Relaxed structures from a DFT study of Al(acac) adsorbed on Ni(111)

They can include metastable forms and reference structures, such as a clean host or a free molecule. Learned potentials proposed many of the starting structures, and made any amorphous part.

A slab (AlC5H7Ni64O2, net moment 38.6 μB), relaxed in rev-vdW-DF2 with the first 32 atoms held:
79
Lattice="9.8909 0 0 -4.9455 8.5658 0 0 0 25" pbc="T T F"
Ni 0 0 6
Ni 2.473 0 6
Ni 4.946 0 6
Ni 7.418 0 6
Ni -1.236 2.141 6
Ni 1.236 2.141 6
Ni 3.709 2.141 6
Ni 6.182 2.141 6
Ni -2.473 4.283 6
Ni 0 4.283 6
Ni 2.473 4.283 6
Ni 4.946 4.283 6
Ni -3.709 6.424 6
Ni -1.236 6.424 6
Ni 1.236 6.424 6
Ni 3.709 6.424 6
Ni 0 1.428 8.019
Ni 2.473 1.428 8.019
Ni 4.946 1.428 8.019
Ni 7.418 1.428 8.019
Ni -1.236 3.569 8.019
Ni 1.236 3.569 8.019
Ni 3.709 3.569 8.019
Ni 6.182 3.569 8.019
Ni -2.473 5.71 8.019
Ni 0 5.71 8.019
Ni 2.473 5.71 8.019
Ni 4.946 5.71 8.019
Ni -3.709 7.852 8.019
Ni -1.236 7.852 8.019
Ni 1.236 7.852 8.019
Ni 3.709 7.852 8.019
Ni 1.244 0.716 10.025
Ni 3.718 0.711 10.037
Ni 6.19 0.71 10.04
Ni 8.654 0.708 10.018
Ni 4.953 2.85 10.041
Ni 0.01 2.852 10.024
Ni 2.477 2.853 10.041
Ni 7.417 2.852 10.023
Ni -1.231 4.992 10.034
Ni 1.243 4.998 10.038
Ni 3.713 4.998 10.042
Ni 6.185 4.993 10.035
Ni -2.468 7.136 10.033
Ni 0.007 7.137 10.038
Ni 2.479 7.139 10.04
Ni 4.947 7.131 10.024
Ni 1.242 2.14 12.046
Ni 3.712 2.138 12.04
Ni 6.187 2.138 12.045
Ni -1.226 2.155 11.999
Ni -2.468 4.282 12.03
Ni 0.006 4.281 12.03
Ni 2.476 4.279 12.041
Ni 4.951 4.28 12.037
Ni -3.702 6.421 12.03
Ni -1.232 6.421 12.038
Ni 1.239 6.42 12.043
Ni 3.713 6.422 12.047
Ni -4.926 8.559 12.003
Ni -2.467 8.563 12.029
Ni 0.002 8.562 12.043
Ni 2.459 8.551 12.085
Al 8.612 0.709 13.947
O 8.35 2.108 15.099
H -2.387 8.126 15.122
O 4.811 8.411 15.086
H -0.599 4.647 15.152
C 0.781 0.527 15.712
C -0.521 2.621 15.725
C 0.649 1.895 15.994
C -0.654 4.061 16.089
C -2.932 8.331 16.064
H 1.472 2.403 16.492
H -1.648 4.248 16.52
H -3.202 7.354 16.49
H 2.673 0.317 16.744
H 0.134 4.401 16.77

A slab (AlC5H7Ni64O2, net moment 38.6 μB), relaxed in rev-vdW-DF2 with the first 32 atoms held:
79
Lattice="9.8909 0 0 -4.9455 8.5658 0 0 0 25" pbc="T T F"
Ni 0 0 6
Ni 2.473 0 6
Ni 4.946 0 6
Ni 7.418 0 6
Ni -1.236 2.141 6
Ni 1.236 2.141 6
Ni 3.709 2.141 6
Ni 6.182 2.141 6
Ni -2.473 4.283 6
Ni 0 4.283 6
Ni 2.473 4.283 6
Ni 4.946 4.283 6
Ni -3.709 6.424 6
Ni -1.236 6.424 6
Ni 1.236 6.424 6
Ni 3.709 6.424 6
Ni 0 1.428 8.019
Ni 2.473 1.428 8.019
Ni 4.946 1.428 8.019
Ni 7.418 1.428 8.019
Ni -1.236 3.569 8.019
Ni 1.236 3.569 8.019
Ni 3.709 3.569 8.019
Ni 6.182 3.569 8.019
Ni -2.473 5.71 8.019
Ni 0 5.71 8.019
Ni 2.473 5.71 8.019
Ni 4.946 5.71 8.019
Ni -3.709 7.852 8.019
Ni -1.236 7.852 8.019
Ni 1.236 7.852 8.019
Ni 3.709 7.852 8.019
Ni 1.244 0.705 10.022
Ni 3.714 0.714 10.039
Ni 6.185 0.712 10.037
Ni 8.661 0.712 10.034
Ni -0.001 2.858 10.02
Ni 2.484 2.85 10.018
Ni 4.949 2.852 10.037
Ni 7.42 2.853 10.037
Ni -1.232 4.995 10.04
Ni 1.238 4.992 10.029
Ni 3.717 4.991 10.03
Ni 6.183 4.992 10.043
Ni -2.467 7.14 10.043
Ni 0.004 7.138 10.037
Ni 2.477 7.133 10.034
Ni 4.951 7.134 10.036
Ni 2.478 0.001 12.046
Ni -1.232 2.139 12.033
Ni 1.219 2.134 11.991
Ni 6.191 2.137 12.041
Ni -2.467 4.281 12.041
Ni 0.001 4.277 12.041
Ni 2.476 4.286 12.02
Ni 4.952 4.279 12.047
Ni -3.705 6.423 12.039
Ni -1.23 6.421 12.04
Ni 1.241 6.42 12.031
Ni 3.713 6.42 12.033
Ni -4.943 8.561 12.03
Ni 0.008 8.559 12.042
Ni 2.48 8.561 12.037
Ni 3.738 2.13 12.077
Al 2.473 2.699 13.947
O 1.604 1.592 15.12
O 2.424 4.126 15.092
H 0.908 6.367 15.194
H 8.965 0.654 15.277
C 0.582 2.034 15.792
C 1.336 4.381 15.76
C 0.391 3.394 16.078
C 1.134 5.813 16.125
C -0.412 0.998 16.195
H 2.069 6.234 16.523
H 0.107 0.122 16.612
H -0.507 3.691 16.616
H 0.312 5.957 16.835
H 8.734 1.379 16.902

A slab (AlC5H7Ni64O2, net moment 38.6 μB), relaxed in rev-vdW-DF2 with the first 32 atoms held:
79
Lattice="9.8909 0 0 -4.9455 8.5658 0 0 0 25" pbc="T T F"
Ni 0 0 6
Ni 2.473 0 6
Ni 4.946 0 6
Ni 7.418 0 6
Ni -1.236 2.141 6
Ni 1.236 2.141 6
Ni 3.709 2.141 6
Ni 6.182 2.141 6
Ni -2.473 4.283 6
Ni 0 4.283 6
Ni 2.473 4.283 6
Ni 4.946 4.283 6
Ni -3.709 6.424 6
Ni -1.236 6.424 6
Ni 1.236 6.424 6
Ni 3.709 6.424 6
Ni 0 1.428 8.019
Ni 2.473 1.428 8.019
Ni 4.946 1.428 8.019
Ni 7.418 1.428 8.019
Ni -1.236 3.569 8.019
Ni 1.236 3.569 8.019
Ni 3.709 3.569 8.019
Ni 6.182 3.569 8.019
Ni -2.473 5.71 8.019
Ni 0 5.71 8.019
Ni 2.473 5.71 8.019
Ni 4.946 5.71 8.019
Ni -3.709 7.852 8.019
Ni -1.236 7.852 8.019
Ni 1.236 7.852 8.019
Ni 3.709 7.852 8.019
Ni 1.241 0.711 10.041
Ni 3.716 0.708 10.041
Ni 6.18 0.711 10.024
Ni 8.665 0.711 10.024
Ni 0.007 2.856 10.038
Ni 2.476 2.856 10.042
Ni 4.949 2.852 10.035
Ni 7.423 2.851 10.034
Ni -1.229 4.995 10.038
Ni 1.242 4.997 10.039
Ni 3.711 4.99 10.025
Ni 6.186 4.995 10.033
Ni -2.464 7.135 10.037
Ni 0.007 7.135 10.039
Ni 2.472 7.132 10.018
Ni 4.952 7.14 10.025
Ni 7.428 0.013 12
Ni -1.231 2.139 12.031
Ni 1.24 2.138 12.041
Ni 3.714 2.139 12.037
Ni 6.186 2.14 12.03
Ni -2.469 4.279 12.038
Ni 0.002 4.278 12.043
Ni 2.476 4.28 12.047
Ni 4.952 4.28 12.03
Ni -3.704 6.421 12.029
Ni -1.236 6.42 12.043
Ni 3.727 6.418 12.005
Ni -4.941 8.564 12.047
Ni -2.47 8.562 12.04
Ni 0.005 8.561 12.044
Ni 1.221 6.409 12.082
Al 2.422 7.13 13.947
O 3.558 6.267 15.095
O 2.141 8.524 15.101
H 8.007 2.501 15.185
H 6.246 5.983 15.178
C 8.094 0.471 15.746
C 4.459 6.949 15.741
C 4.316 8.314 16.03
C 7.946 1.908 16.118
C 5.688 6.189 16.111
H 0.183 0.256 16.548
H 6.947 2.085 16.539
H 5.411 5.213 16.535
H -1.166 2.249 16.809
H -3.556 6.741 16.801

A slab (AlC5H7Ni64O2, net moment 38.6 μB), relaxed in rev-vdW-DF2 with the first 32 atoms held:
79
Lattice="9.8909 0 0 -4.9455 8.5658 0 0 0 25" pbc="T T F"
Ni 0 0 6
Ni 2.473 0 6
Ni 4.946 0 6
Ni 7.418 0 6
Ni -1.236 2.141 6
Ni 1.236 2.141 6
Ni 3.709 2.141 6
Ni 6.182 2.141 6
Ni -2.473 4.283 6
Ni 0 4.283 6
Ni 2.473 4.283 6
Ni 4.946 4.283 6
Ni -3.709 6.424 6
Ni -1.236 6.424 6
Ni 1.236 6.424 6
Ni 3.709 6.424 6
Ni 0 1.428 8.019
Ni 2.473 1.428 8.019
Ni 4.946 1.428 8.019
Ni 7.418 1.428 8.019
Ni -1.236 3.569 8.019
Ni 1.236 3.569 8.019
Ni 3.709 3.569 8.019
Ni 6.182 3.569 8.019
Ni -2.473 5.71 8.019
Ni 0 5.71 8.019
Ni 2.473 5.71 8.019
Ni 4.946 5.71 8.019
Ni -3.709 7.852 8.019
Ni -1.236 7.852 8.019
Ni 1.236 7.852 8.019
Ni 3.709 7.852 8.019
Ni 1.243 0.709 10.038
Ni 3.712 0.709 10.039
Ni 6.183 0.71 10.042
Ni 8.663 0.71 10.041
Ni 0.007 2.849 10.037
Ni 2.478 2.85 10.038
Ni 4.948 2.849 10.038
Ni 7.423 2.853 10.041
Ni -1.234 4.99 10.025
Ni 1.24 4.994 10.033
Ni 3.716 4.995 10.034
Ni 6.19 4.99 10.025
Ni -2.468 7.142 10.018
Ni 0.007 7.14 10.025
Ni 2.478 7.137 10.035
Ni 4.948 7.141 10.024
Ni -1.232 2.141 12.04
Ni 1.24 2.143 12.042
Ni 3.715 2.143 12.043
Ni 6.187 2.141 12.041
Ni -2.468 4.28 12.047
Ni 0.006 4.28 12.03
Ni 2.478 4.282 12.038
Ni 4.95 4.28 12.031
Ni -1.221 6.411 12.004
Ni 1.242 6.42 12.03
Ni 3.713 6.421 12.031
Ni 6.176 6.41 12.002
Ni -4.939 8.564 12.044
Ni 0.003 8.564 12.046
Ni 2.477 8.563 12.037
Ni 2.478 0.022 12.08
Al -2.475 7.19 13.946
O -3.808 6.707 15.105
O -1.144 6.679 15.095
H 0.506 4.54 15.193
H 4.393 4.599 15.217
C -1.252 5.561 15.752
C 6.174 5.587 15.762
C -2.49 4.972 16.05
C 0.039 4.914 16.124
C 4.872 4.967 16.144
H 0.726 5.664 16.542
H 7.393 4.019 16.576
H 4.202 5.731 16.564
H -0.092 4.078 16.821
H 4.991 4.13 16.842

A slab (AlC5H7Ni64O2, net moment 38.3 μB), relaxed in rev-vdW-DF2 with the first 32 atoms held:
79
Lattice="9.8909 0 0 -4.9455 8.5658 0 0 0 25" pbc="T T F"
Ni 0 0 6
Ni 2.473 0 6
Ni 4.946 0 6
Ni 7.418 0 6
Ni -1.236 2.141 6
Ni 1.236 2.141 6
Ni 3.709 2.141 6
Ni 6.182 2.141 6
Ni -2.473 4.283 6
Ni 0 4.283 6
Ni 2.473 4.283 6
Ni 4.946 4.283 6
Ni -3.709 6.424 6
Ni -1.236 6.424 6
Ni 1.236 6.424 6
Ni 3.709 6.424 6
Ni 0 1.428 8.019
Ni 2.473 1.428 8.019
Ni 4.946 1.428 8.019
Ni 7.418 1.428 8.019
Ni -1.236 3.569 8.019
Ni 1.236 3.569 8.019
Ni 3.709 3.569 8.019
Ni 6.182 3.569 8.019
Ni -2.473 5.71 8.019
Ni 0 5.71 8.019
Ni 2.473 5.71 8.019
Ni 4.946 5.71 8.019
Ni -3.709 7.852 8.019
Ni -1.236 7.852 8.019
Ni 1.236 7.852 8.019
Ni 3.709 7.852 8.019
Ni 1.242 0.713 10.026
Ni 8.639 0.703 10.049
Ni 0.01 2.854 10.02
Ni 2.474 2.861 10.001
Ni 4.963 2.852 10.03
Ni 7.433 2.857 10.004
Ni -1.228 4.996 10.024
Ni 1.253 5.001 10.036
Ni 3.718 4.991 10.044
Ni 6.173 4.985 10.048
Ni -2.475 7.131 10.027
Ni 0.007 7.145 10.047
Ni 4.945 7.133 10.029
Ni 3.732 0.698 10.051
Ni 6.179 0.694 10.052
Ni 2.48 7.148 10.053
Ni 1.248 2.14 12.02
Ni 3.678 2.139 11.962
Ni 6.268 2.148 11.982
Ni -1.179 2.154 11.998
Ni -2.453 4.308 12.018
Ni 0.013 4.284 12.027
Ni 2.479 4.276 12.049
Ni -1.249 6.409 12.013
Ni 1.246 6.403 12.018
Ni 3.713 6.426 12.038
Ni 6.173 6.419 12.036
Ni -2.494 8.556 12.014
Ni 4.948 8.558 12.021
Ni 4.94 4.287 12.137
Ni 7.404 0.022 12.208
Ni -0.032 8.523 12.204
Al 4.916 2.677 13.906
C 6.833 0.578 14.087
O 6.607 1.954 14.055
C 0.662 8.327 14.222
H 0.839 7.255 14.375
H 8.892 0.8 14.725
C 4.403 0.234 14.809
H 3.292 7.713 14.926
C 7.998 0.218 14.99
O 4.142 1.503 15.049
H -1.363 6.807 15.021
H -2.57 8.129 14.952
C -1.573 7.841 15.32
H 7.718 0.46 16.034
H -1.596 7.912 16.421
